Relaxed crystal structures

Ca2TiVN4 (P4mm), relaxed in r2SCAN:
{"group": "P4mm", "cell": {"a": 3.77, "c": 7.416}, "sites": [["Ca", "1a", 0, 0, 0.838], ["Ca", "1b", 0.5, 0.5, 0.1507], ["Ti", "1a", 0, 0, 0.4076], ["V", "1b", 0.5, 0.5, 0.594], ["N", "2c", 0.5, 0, 0.502], ["N", "1a", 0, 0, 0.1568], ["N", "1b", 0.5, 0.5, 0.8297]]}

Mg4Ti3VN8 (R-3m), relaxed in PBEsol:
{"group": "R-3m", "cell": {"a": 5.941, "c": 14.907}, "sites": [["V", "3a", 0, 0, 0], ["Ti", "9e", 0.5, 0, 0], ["Mg", "3b", 0, 0, 0.5], ["Mg", "9d", 0.5, 0, 0.5], ["N", "6c", 0, 0, 0.2566], ["N", "18h", 0.5024, 0.4976, 0.2569]]}

La2TiN3 (Immm), relaxed in r2SCAN:
{"group": "Immm", "cell": {"a": 4.022, "b": 3.631, "c": 13.109}, "sites": [["Ti", "2a", 0, 0, 0], ["La", "4i", 0, 0, 0.3505], ["N", "4i", 0, 0, 0.1573], ["N", "2b", 0.5, 0, 0]]}
